Relaxed structures from a DFT study of Pd at the Σ13 (320)[001] symmetric tilt grain boundary in fcc Cu

They can include metastable forms and reference structures, such as a clean host or a free molecule. Learned potentials proposed many of the starting structures, and made any amorphous part.

A slab (Cu149Pd), relaxed in r2SCAN with the first 24 atoms held:
150
Lattice="5.3635 6.4461 0 -5.3635 6.4461 0 0 0 37.28" pbc="T T F"
Cu 0.001 3.443 16.398
Cu -1.787 9.889 16.398
Cu 1.788 9.889 16.398
Cu 0.001 1.024 16.873
Cu -1.787 7.47 16.873
Cu 1.788 7.47 16.873
Cu -1.787 4.942 17.011
Cu 1.788 4.942 17.011
Cu 0.001 11.388 17.011
Cu -1.787 2.52 18.138
Cu 1.788 2.519 18.138
Cu -3.575 6.287 18.144
Cu 0.001 6.287 18.144
Cu 3.576 6.287 18.144
Cu 0.001 8.966 18.138
Cu -1.787 4.937 19.281
Cu 1.788 4.937 19.281
Cu 0.001 11.383 19.281
Cu 0.001 1.023 19.424
Cu -1.787 7.469 19.424
Cu 1.788 7.469 19.424
Cu 0.001 3.444 19.907
Cu -1.787 9.89 19.907
Cu 1.788 9.89 19.907
Cu 0.002 1.495 6.51
Cu -1.786 7.942 6.511
Cu 1.79 7.942 6.511
Cu -1.786 5.474 6.941
Cu 1.79 5.474 6.941
Cu 0.002 11.92 6.941
Cu -1.785 2.985 7.361
Cu 1.79 2.985 7.361
Cu 0.002 9.432 7.361
Cu -3.574 6.944 7.83
Cu 0.002 6.944 7.83
Cu 3.578 6.944 7.83
Cu -3.574 4.455 8.283
Cu 0.002 4.456 8.283
Cu 3.578 4.455 8.283
Cu 0.002 2.005 8.867
Cu -1.786 8.452 8.867
Cu 1.79 8.451 8.867
Cu -1.786 5.961 9.348
Cu 1.79 5.961 9.348
Cu 0.002 12.407 9.348
Cu -1.786 3.485 9.825
Cu 1.789 3.485 9.825
Cu 0.001 9.931 9.825
Cu -3.575 7.449 10.347
Cu 0.001 7.449 10.348
Cu 3.577 7.449 10.347
Cu -3.574 4.963 10.798
Cu 0.001 4.963 10.799
Cu 3.577 4.963 10.798
Cu 0.001 2.487 11.334
Cu -1.787 8.933 11.334
Cu 1.789 8.933 11.334
Cu 0.001 0.013 11.824
Cu -1.787 6.459 11.824
Cu 1.789 6.459 11.824
Cu -1.787 3.963 12.284
Cu 1.789 3.963 12.285
Cu 0.001 10.409 12.285
Cu -3.575 7.951 12.85
Cu 0.001 7.951 12.851
Cu 3.577 7.951 12.85
Cu -3.574 5.461 13.259
Cu 0.001 5.461 13.26
Cu 3.577 5.461 13.26
Cu 0.001 2.972 13.834
Cu -1.787 9.418 13.834
Cu 1.789 9.418 13.834
Cu 0.001 0.526 14.32
Cu -1.787 6.973 14.319
Cu 1.789 6.973 14.32
Cu -1.787 4.44 14.703
Cu 1.789 4.44 14.703
Cu 0.001 10.887 14.703
Cu -3.575 8.463 15.411
Cu 0 8.463 15.411
Cu 3.576 8.463 15.411
Cu -3.575 5.968 15.691
Cu 0.001 5.968 15.692
Cu 3.576 5.968 15.692
Cu -3.575 5.969 20.596
Cu 0.001 5.968 20.597
Cu 3.576 5.969 20.595
Cu -3.575 8.464 20.883
Cu 0.001 8.464 20.884
Cu 3.576 8.463 20.882
Cu -1.787 4.443 21.593
Cu 1.789 4.443 21.593
Cu 0.001 10.889 21.593
Cu 0.001 0.528 21.972
Cu -1.786 6.974 21.971
Cu 1.788 6.974 21.971
Cu 0.001 2.974 22.459
Cu -1.786 9.42 22.46
Cu 1.789 9.419 22.46
Cu -3.574 5.463 23.026
Cu 0.001 5.463 23.03
Cu 3.577 5.464 23.026
Cu -3.574 7.953 23.443
Cu 0.001 7.952 23.448
Cu 3.576 7.953 23.443
Cu -1.786 3.965 24.015
Cu 1.789 3.965 24.015
Cu 0.001 10.411 24.015
Cu 0.001 0.015 24.466
Cu -1.787 6.463 24.466
Cu 1.789 6.463 24.466
Cu 0.001 2.488 24.957
Cu -1.786 8.934 24.961
Cu 1.788 8.934 24.961
Cu -3.576 4.966 25.482
Cu 0.001 4.968 25.487
Cu 3.578 4.966 25.483
Cu -3.574 7.455 25.944
Cu 3.577 7.455 25.944
Cu 0.001 7.452 25.957
Cu -1.787 3.48 26.48
Cu 1.79 3.48 26.48
Cu 0.001 9.923 26.483
Cu -1.788 5.963 26.948
Cu 1.791 5.963 26.948
Cu 0.002 12.409 26.949
Cu 0.002 2.005 27.439
Cu -1.787 8.448 27.443
Cu 1.79 8.448 27.444
Cu -3.575 4.474 27.947
Cu 0.002 4.476 27.95
Cu 3.579 4.474 27.947
Cu -3.581 6.969 28.414
Cu 0.002 6.965 28.433
Cu 3.585 6.97 28.414
Cu -1.78 2.977 28.992
Cu 1.785 2.977 28.992
Cu 0.002 9.415 28.998
Cu -1.794 5.46 29.445
Cu 1.798 5.46 29.445
Cu 0.002 11.905 29.464
Cu 0.002 1.51 29.917
Cu -1.813 7.965 29.911
Cu 1.817 7.965 29.911
Cu -1.785 10.434 30.348
Cu 1.79 10.434 30.348
Cu 0.002 3.987 30.354
Cu -3.575 6.462 30.776
Cu 3.58 6.462 30.776
Pd 0.002 6.498 30.935

A slab (Cu149Pd), relaxed in r2SCAN with the first 24 atoms held:
150
Lattice="5.3635 6.4461 0 -5.3635 6.4461 0 0 0 37.28" pbc="T T F"
Cu 0.001 3.443 16.398
Cu -1.787 9.889 16.398
Cu 1.788 9.889 16.398
Cu 0.001 1.024 16.873
Cu -1.787 7.47 16.873
Cu 1.788 7.47 16.873
Cu -1.787 4.942 17.011
Cu 1.788 4.942 17.011
Cu 0.001 11.388 17.011
Cu -1.787 2.52 18.138
Cu 1.788 2.519 18.138
Cu -3.575 6.287 18.144
Cu 0.001 6.287 18.144
Cu 3.576 6.287 18.144
Cu 0.001 8.966 18.138
Cu -1.787 4.937 19.281
Cu 1.788 4.937 19.281
Cu 0.001 11.383 19.281
Cu 0.001 1.023 19.424
Cu -1.787 7.469 19.424
Cu 1.788 7.469 19.424
Cu 0.001 3.444 19.907
Cu -1.787 9.89 19.907
Cu 1.788 9.89 19.907
Cu 0.002 1.496 6.512
Cu -1.786 7.942 6.512
Cu 1.79 7.942 6.512
Cu -1.786 5.474 6.942
Cu 1.79 5.474 6.942
Cu 0.002 11.92 6.942
Cu -1.786 2.985 7.362
Cu 1.79 2.986 7.362
Cu 0.002 9.432 7.362
Cu -3.574 6.944 7.831
Cu 0.002 6.944 7.831
Cu 3.578 6.944 7.831
Cu -3.574 4.455 8.284
Cu 0.002 4.456 8.284
Cu 3.578 4.455 8.283
Cu 0.002 2.005 8.868
Cu -1.786 8.451 8.868
Cu 1.79 8.451 8.868
Cu -1.786 5.961 9.348
Cu 1.79 5.961 9.348
Cu 0.002 12.407 9.348
Cu -1.786 3.484 9.826
Cu 1.789 3.485 9.826
Cu 0.002 9.931 9.826
Cu -3.575 7.449 10.348
Cu 0.001 7.449 10.348
Cu 3.577 7.449 10.348
Cu -3.574 4.963 10.799
Cu 0.001 4.963 10.799
Cu 3.577 4.963 10.799
Cu 0.001 2.487 11.334
Cu -1.787 8.933 11.334
Cu 1.789 8.933 11.334
Cu 0.001 0.013 11.825
Cu -1.787 6.459 11.825
Cu 1.789 6.459 11.825
Cu -1.787 3.963 12.285
Cu 1.789 3.963 12.285
Cu 0.001 10.409 12.285
Cu -3.575 7.951 12.851
Cu 0.001 7.951 12.851
Cu 3.577 7.951 12.851
Cu -3.574 5.461 13.26
Cu 0.001 5.461 13.26
Cu 3.577 5.461 13.26
Cu 0.001 2.972 13.834
Cu -1.787 9.418 13.834
Cu 1.789 9.418 13.835
Cu 0.001 0.526 14.32
Cu -1.787 6.973 14.32
Cu 1.789 6.973 14.32
Cu -1.787 4.44 14.704
Cu 1.789 4.44 14.704
Cu 0.001 10.886 14.703
Cu -3.575 8.464 15.411
Cu 0.001 8.464 15.411
Cu 3.576 8.463 15.411
Cu -3.575 5.968 15.692
Cu 0.001 5.968 15.692
Cu 3.576 5.967 15.692
Cu -3.576 5.969 20.596
Cu 0.001 5.97 20.595
Cu 3.577 5.969 20.596
Cu -3.576 8.464 20.882
Cu 0.001 8.464 20.881
Cu 3.577 8.464 20.882
Cu -1.787 4.444 21.592
Cu 1.79 4.444 21.592
Cu 0.001 10.889 21.593
Cu 0.001 0.529 21.974
Cu -1.788 6.976 21.971
Cu 1.79 6.976 21.971
Cu 0.001 2.975 22.46
Cu -1.787 9.421 22.459
Cu 1.79 9.421 22.459
Cu -3.576 5.465 23.028
Cu 0.002 5.466 23.024
Cu 3.579 5.465 23.028
Cu -3.575 7.954 23.444
Cu 0.002 7.956 23.44
Cu 3.578 7.955 23.444
Cu -1.786 3.968 24.013
Cu 1.789 3.969 24.013
Cu 0.001 10.414 24.016
Cu 0.001 0.016 24.474
Cu -1.788 6.464 24.465
Cu 1.791 6.464 24.465
Cu 0.001 2.49 24.959
Cu -1.788 8.938 24.956
Cu 1.79 8.938 24.956
Cu -3.574 4.967 25.49
Cu 0.001 4.971 25.479
Cu 3.577 4.967 25.49
Cu -3.574 7.456 25.948
Cu 0.002 7.462 25.935
Cu 3.578 7.455 25.948
Cu -1.781 3.48 26.477
Cu 1.784 3.479 26.477
Cu 0.002 9.931 26.487
Cu -1.784 5.97 26.945
Cu 1.788 5.969 26.945
Cu 0.002 12.41 26.955
Cu 0.002 1.997 27.446
Cu -1.784 8.458 27.434
Cu 1.788 8.457 27.434
Cu 0.002 4.48 27.94
Cu -3.551 4.472 27.953
Cu 3.556 4.471 27.954
Cu -3.557 6.987 28.426
Cu 0.002 6.98 28.404
Cu 3.562 6.987 28.427
Cu -1.765 2.978 28.988
Cu 1.771 2.978 28.988
Cu 0.003 9.423 29.005
Cu -1.768 5.478 29.451
Cu 1.773 5.478 29.452
Pd 0.002 11.916 29.574
Cu -1.767 7.984 29.905
Cu 1.772 7.983 29.905
Cu 0.003 1.549 29.96
Cu 0.002 4.014 30.357
Cu -1.874 10.424 30.387
Cu 1.88 10.423 30.386
Cu -3.466 6.527 30.826
Cu 0.001 6.496 30.777
Cu 3.471 6.526 30.827

A slab (Cu149Pd), relaxed in r2SCAN with the first 24 atoms held:
150
Lattice="5.3635 6.4461 0 -5.3635 6.4461 0 0 0 37.28" pbc="T T F"
Cu 0.001 3.443 16.398
Cu -1.787 9.889 16.398
Cu 1.788 9.889 16.398
Cu 0.001 1.024 16.873
Cu -1.787 7.47 16.873
Cu 1.788 7.47 16.873
Cu -1.787 4.942 17.011
Cu 1.788 4.942 17.011
Cu 0.001 11.388 17.011
Cu -1.787 2.52 18.138
Cu 1.788 2.519 18.138
Cu -3.575 6.287 18.144
Cu 0.001 6.287 18.144
Cu 3.576 6.287 18.144
Cu 0.001 8.966 18.138
Cu -1.787 4.937 19.281
Cu 1.788 4.937 19.281
Cu 0.001 11.383 19.281
Cu 0.001 1.023 19.424
Cu -1.787 7.469 19.424
Cu 1.788 7.469 19.424
Cu 0.001 3.444 19.907
Cu -1.787 9.89 19.907
Cu 1.788 9.89 19.907
Cu 0.002 1.51 6.474
Cu -1.765 7.978 6.482
Cu 1.77 7.977 6.481
Cu 0.002 11.917 6.836
Cu -1.76 5.496 6.907
Cu 1.764 5.496 6.908
Cu -1.774 2.998 7.326
Cu 1.777 2.998 7.327
Cu 0.003 9.455 7.348
Cu -3.551 6.963 7.761
Cu 0.002 6.968 7.822
Cu 3.555 6.962 7.761
Cu -3.546 4.452 8.23
Cu 3.551 4.451 8.23
Cu 0.002 4.479 8.271
Cu 0.001 2.047 8.837
Cu -1.791 8.46 8.848
Cu 1.796 8.46 8.847
Cu -1.795 5.97 9.329
Cu 1.799 5.97 9.329
Pd 0.002 12.408 9.316
Cu -1.785 3.493 9.809
Cu 1.788 3.494 9.809
Cu 0.002 9.895 9.824
Cu 0.001 7.444 10.336
Cu -3.548 7.475 10.354
Cu 3.55 7.474 10.354
Cu -3.544 4.951 10.814
Cu 0.001 4.965 10.786
Cu 3.547 4.951 10.814
Cu 0.001 2.483 11.32
Cu -1.783 8.934 11.333
Cu 1.785 8.934 11.333
Cu 0.001 0.023 11.85
Cu -1.779 6.458 11.822
Cu 1.781 6.458 11.822
Cu -1.778 3.957 12.283
Cu 1.78 3.957 12.283
Cu 0.001 10.416 12.282
Cu 0.001 7.954 12.848
Cu -3.571 7.952 12.855
Cu 3.573 7.952 12.855
Cu -3.568 5.46 13.264
Cu 0.001 5.461 13.258
Cu 3.57 5.46 13.264
Cu 0.001 2.968 13.83
Cu -1.787 9.42 13.832
Cu 1.789 9.421 13.833
Cu 0.001 0.526 14.323
Cu -1.785 6.974 14.319
Cu 1.786 6.974 14.32
Cu -1.783 4.439 14.704
Cu 1.786 4.439 14.704
Cu 0.001 10.889 14.701
Cu -3.574 8.464 15.412
Cu 0.001 8.466 15.409
Cu 3.575 8.464 15.412
Cu -3.573 5.968 15.693
Cu 0.001 5.969 15.692
Cu 3.575 5.968 15.694
Cu -3.575 5.97 20.596
Cu 0 5.97 20.595
Cu 3.576 5.97 20.596
Cu -3.575 8.466 20.883
Cu 0 8.466 20.883
Cu 3.576 8.466 20.883
Cu -1.787 4.446 21.593
Cu 1.789 4.446 21.593
Cu 0.001 10.893 21.593
Cu 0.001 0.532 21.972
Cu -1.786 6.978 21.972
Cu 1.788 6.978 21.972
Cu 0.001 2.978 22.46
Cu -1.786 9.425 22.46
Cu 1.789 9.424 22.46
Cu -3.574 5.469 23.028
Cu 0.001 5.469 23.027
Cu 3.576 5.47 23.028
Cu -3.574 7.959 23.444
Cu 0.001 7.959 23.444
Cu 3.577 7.959 23.444
Cu -1.787 3.973 24.016
Cu 1.789 3.973 24.016
Cu 0.001 10.419 24.016
Cu 0.001 0.023 24.468
Cu -1.787 6.47 24.47
Cu 1.788 6.47 24.47
Cu 0.001 2.497 24.96
Cu -1.787 8.943 24.96
Cu 1.789 8.943 24.96
Cu -3.575 4.976 25.487
Cu 0.001 4.976 25.486
Cu 3.576 4.976 25.487
Cu -3.575 7.465 25.946
Cu 0.001 7.465 25.946
Cu 3.577 7.464 25.946
Cu -1.787 3.489 26.482
Cu 1.789 3.489 26.483
Cu 0.001 9.935 26.483
Cu -1.786 5.975 26.953
Cu 1.789 5.974 26.954
Cu 0.001 12.421 26.953
Cu 0.001 2.016 27.442
Cu -1.786 8.463 27.442
Cu 1.789 8.462 27.442
Cu -3.574 4.487 27.95
Cu 0.002 4.487 27.95
Cu 3.577 4.487 27.95
Cu -3.574 6.985 28.416
Cu 0.002 6.985 28.416
Cu 3.577 6.985 28.416
Cu -1.786 2.988 29
Cu 1.79 2.988 28.999
Cu 0.002 9.434 28.999
Cu -1.786 5.474 29.464
Cu 1.79 5.474 29.464
Cu 0.002 11.92 29.463
Cu 0.002 1.522 29.916
Cu -1.786 7.967 29.915
Cu 1.79 7.968 29.916
Cu 0.002 4.004 30.352
Cu -1.786 10.45 30.352
Cu 1.79 10.45 30.352
Cu -3.574 6.483 30.772
Cu 0.002 6.483 30.772
Cu 3.577 6.483 30.772
